Relaxed crystal structures

ZrCoSiH (P4/nmm), relaxed in r2SCAN:
{"group": "P4/nmm", "origin": 2, "cell": {"a": 3.708, "c": 6.676}, "sites": [["Zr", "2c", 0.25, 0.25, 0.341], ["Co", "2a", 0.75, 0.25, 0], ["Si", "2c", 0.25, 0.25, 0.8116], ["H", "2b", 0.75, 0.25, 0.5]]}

K2CdSnTe4 (I-42m), relaxed in r2SCAN:
{"group": "I-42m", "cell": {"a": 8.72, "c": 7.4}, "sites": [["K", "4c", 0, 0.5, 0], ["Cd", "2a", 0, 0, 0], ["Sn", "2b", 0, 0, 0.5], ["Te", "8i", 0.1742, 0.1742, 0.2614]]}
